Relaxed point defects in ScS3Cu3 (R-3)

Each is one defect in a periodic cell, named by the atoms that it adds and removes. Nearby atoms may have rearranged, and its site needn't be the most stable one. Unless it was free, the lattice is the bulk crystal's, which may come from another functional.

One interstitial H atom (Cu24HS24Sc8, charge +1), loosely relaxed in HSE06:
57
Lattice="-6.5331 -3.7719 6.1507 0 7.5437 6.1507 -6.5331 3.7719 -6.1507" pbc="T T T"
Sc -6.615 3.768 -2.972
S -7.593 1.925 -1.605
S -4.393 3.824 -1.634
S -7.643 5.667 -1.62
Cu -5.445 1.909 -0.74
Cu -8.7 3.811 -0.734
Cu -5.457 5.662 -0.738
Cu -1.089 1.902 0.713
Cu -10.897 3.78 0.732
Cu -4.372 0.01 0.78
Cu -7.622 1.93 0.775
Cu -4.351 3.783 0.764
Cu -7.64 5.695 0.79
Cu -4.394 7.577 0.772
Cu -7.665 9.455 0.753
H -11.405 0.885 0.885
S -2.167 0.073 1.65
S -11.96 1.866 1.624
S -5.425 1.878 1.644
S -2.223 3.784 1.647
S -5.442 5.709 1.64
S -8.69 0.117 1.684
S -8.772 3.793 1.657
S -8.707 7.541 1.661
S -5.578 9.44 1.689
Sc -6.531 0.034 3.061
Sc -3.278 1.925 3.076
Sc -9.806 5.692 3.063
Sc -3.311 5.667 3.087
Sc -6.544 7.524 3.102
Sc -9.741 1.938 3.195
S -7.611 -1.855 4.503
S -4.368 0.086 4.525
S -10.876 3.786 4.517
S -4.34 3.796 4.532
S -7.654 5.688 4.531
S -1.184 5.712 4.522
S -4.393 7.527 4.532
S -7.632 1.88 4.551
S -10.903 7.461 4.633
Cu -5.41 -1.862 4.994
Cu -12.126 5.623 5.295
Cu -8.631 7.613 5.332
Cu -8.728 0.03 5.406
Cu -5.452 1.916 5.42
Cu -8.751 3.801 5.423
Cu -2.22 3.791 5.418
Cu -5.451 5.679 5.412
Cu -2.207 7.577 5.408
Cu -10.259 6.4 6.833
Cu -7.635 1.905 6.934
Cu -4.378 3.773 6.941
Cu -7.645 5.682 6.918
S -5.443 1.921 7.813
S -8.708 3.753 7.807
S -5.513 5.66 7.803
Sc -6.568 3.765 9.237

One interstitial H atom (Cu24HS24Sc8, atomic moments summing to 0.8 μB), relaxed in HSE06:
57
Lattice="-6.5331 -3.7719 6.1507 0 7.5437 6.1507 -6.5331 3.7719 -6.1507" pbc="T T T"
Sc -6.571 3.739 -3.023
S -7.607 1.85 -1.597
S -4.386 3.812 -1.604
S -7.638 5.614 -1.623
Cu -5.459 1.895 -0.747
Cu -8.707 3.764 -0.75
Cu -5.44 5.672 -0.747
Cu -7.619 1.87 0.748
Cu -7.619 9.448 0.722
Cu -4.354 0.01 0.751
Cu -1.073 1.87 0.769
Cu -10.892 3.74 0.769
Cu -4.329 3.764 0.773
Cu -7.614 5.647 0.752
Cu -4.398 7.525 0.763
Cu -10.833 -0.15 1.025
S -2.166 0.039 1.643
S -11.909 1.778 1.634
S -8.755 3.758 1.641
S -8.67 7.503 1.602
S -8.622 0.078 1.729
S -5.402 1.862 1.65
S -2.197 3.757 1.652
S -5.431 5.672 1.656
S -5.575 9.367 1.705
Sc -9.813 5.672 2.998
Sc -6.484 0.015 3.106
Sc -9.781 1.909 3.133
Sc -3.263 1.887 3.086
Sc -3.251 5.666 3.08
Sc -6.561 7.5 3.116
S -10.904 7.673 4.231
S -7.56 -1.863 4.533
S -4.37 0.036 4.537
S -7.628 1.864 4.541
S -10.877 3.805 4.507
S -4.293 3.793 4.519
S -7.683 5.686 4.519
S -1.056 5.716 4.52
S -4.369 7.517 4.519
Cu -5.423 -1.949 5.437
Cu -8.704 0.008 5.404
Cu -5.433 1.893 5.395
Cu -8.744 3.76 5.386
Cu -2.144 3.812 5.363
Cu -5.461 5.678 5.376
Cu -11.769 5.831 5.367
Cu -2.169 7.553 5.39
Cu -8.916 7.377 5.483
H -10.183 6.245 6.16
Cu -7.641 1.895 6.917
Cu -4.347 3.768 6.893
Cu -7.612 5.635 6.911
S -5.444 1.918 7.755
S -8.719 3.756 7.774
S -5.495 5.667 7.753
Sc -6.565 3.799 9.185

One interstitial H atom (Cu24HS24Sc8, charge -1), relaxed in HSE06:
57
Lattice="-6.5331 -3.7719 6.1507 0 7.5437 6.1507 -6.5331 3.7719 -6.1507" pbc="T T T"
Sc -6.472 3.803 -3.103
S -4.348 3.83 -1.659
S -7.56 1.909 -1.643
S -7.619 5.632 -1.644
Cu -5.408 1.914 -0.799
Cu -8.756 3.799 -0.819
Cu -5.43 5.665 -0.781
Cu -10.947 -0.024 0.722
Cu -7.638 1.858 0.687
Cu -10.921 3.799 0.729
Cu -4.352 3.795 0.735
Cu -7.602 5.678 0.733
Cu -4.338 7.534 0.734
Cu -7.611 9.425 0.741
Cu -4.273 -0.046 0.762
Cu -1.011 1.871 0.779
S -8.797 -0.147 1.559
S -2.111 0.037 1.64
S -5.318 1.837 1.568
S -8.786 3.839 1.561
S -5.418 5.7 1.627
S -8.669 7.521 1.637
S -5.491 9.399 1.626
S -11.88 1.858 1.653
S -2.24 3.71 1.689
H -7.678 1.792 2.572
Sc -6.693 0.243 3.032
Sc -9.504 1.869 3.029
Sc -3.271 1.856 3.109
Sc -9.801 5.657 3.079
Sc -3.264 5.652 3.081
Sc -6.525 7.544 3.079
S -7.555 -1.842 4.517
S -4.426 0.046 4.487
S -10.82 3.77 4.489
S -4.306 3.792 4.53
S -7.631 5.681 4.496
S -1.112 5.709 4.521
S -10.902 7.513 4.506
S -4.354 7.508 4.512
S -7.636 1.839 4.854
Cu -5.431 -1.879 5.404
Cu -8.734 -0.069 5.433
Cu -5.397 1.922 5.411
Cu -8.723 3.806 5.405
Cu -2.174 3.786 5.397
Cu -11.961 5.633 5.357
Cu -5.438 5.683 5.409
Cu -8.693 7.542 5.357
Cu -2.139 7.591 5.379
Cu -4.354 3.819 6.933
Cu -7.575 5.592 6.895
Cu -7.619 1.808 7.179
S -5.397 1.958 7.824
S -8.691 3.737 7.829
S -5.489 5.69 7.807
Sc -6.527 3.83 9.231
